Relaxed point defects in NbSiO4 (I41/amd)

Each is one defect in a periodic cell, named by the atoms that it adds and removes. Nearby atoms may have rearranged, and its site needn't be the most stable one. Unless it was free, the lattice is the bulk crystal's, which may come from another functional.

One interstitial K atom (KNb12O48Si12, net moment 1 μB), relaxed in r2SCAN with the lattice free:
73
Lattice="6.7862 -6.8037 0.0301 6.6175 6.6347 0.0017 -10.0725 3.4661 8.8112" pbc="T T T"
O 1.998 -1.554 0.028
O 8.847 -1.991 0.335
O 4.602 -1.667 0.364
O 4.513 4.84 0.379
Nb 6.67 5.042 0.561
Si 10.068 1.296 0.745
Si 3.26 1.788 0.675
Nb 6.753 -1.897 0.783
O -0.094 0.51 1.019
O 6.804 -3.961 1.123
O 6.769 0.487 1.145
O 6.809 2.906 1.082
O 9.992 -0.08 1.57
O 3.181 0.613 1.804
O 3.239 2.944 1.83
O 3.605 -4.38 2.006
Nb 5.019 -0.334 2.122
K 2.853 -2.205 2.233
Si -0.034 1.64 2.201
Si 6.834 1.761 2.206
Nb 3.221 4.941 2.218
O 0.687 -1.44 2.432
O 1.218 4.978 2.581
O 5.667 -2.197 2.667
O 4.988 4.837 2.92
O 5.496 1.549 3.165
O 1.172 1.668 3.295
O -1.177 1.585 3.371
O 7.938 1.72 3.374
Si -0.241 -1.666 3.706
Nb 3.261 1.665 3.692
Si 0.059 4.921 3.74
Nb -3.291 1.748 3.835
O 3.142 6.212 4.04
O 3.599 -0.508 4.059
O 3.033 3.762 4.121
O 3.505 -3.12 4.416
O 0.046 -2.886 4.749
O -0.021 6.2 4.742
O -0.048 -0.499 4.817
O 0.062 3.783 4.879
Si 3.238 5.012 5.139
Si 3.481 -1.71 5.159
Nb 0.002 1.634 5.197
Nb 6.766 1.6 5.22
O 2.152 1.556 5.467
O 4.562 1.721 5.467
O -4.527 1.64 5.578
O -2.101 1.581 5.639
O -2.134 -1.658 6.186
O 2.239 -1.639 6.249
O 2.092 5.081 6.288
O -2.142 5.154 6.29
Nb 0.074 -1.681 6.586
Si 3.358 1.652 6.557
Si -3.338 1.707 6.687
Nb -0.023 5.04 6.669
O -6.572 2.985 6.931
O 0.085 0.445 6.977
O -0.035 7.215 6.977
O 0.012 2.836 7.058
O 3.209 2.884 7.597
O -3.46 7.261 7.623
O -3.414 0.487 7.754
O -3.321 2.924 7.756
Nb -3.329 -1.644 8.044
Nb -3.356 5.13 8.022
Si 0.03 1.606 8.119
Si -6.683 1.807 8.076
O -1.172 -1.62 8.388
O -1.215 5.021 8.496
O 1.166 4.951 8.451
O -5.539 5.16 8.482
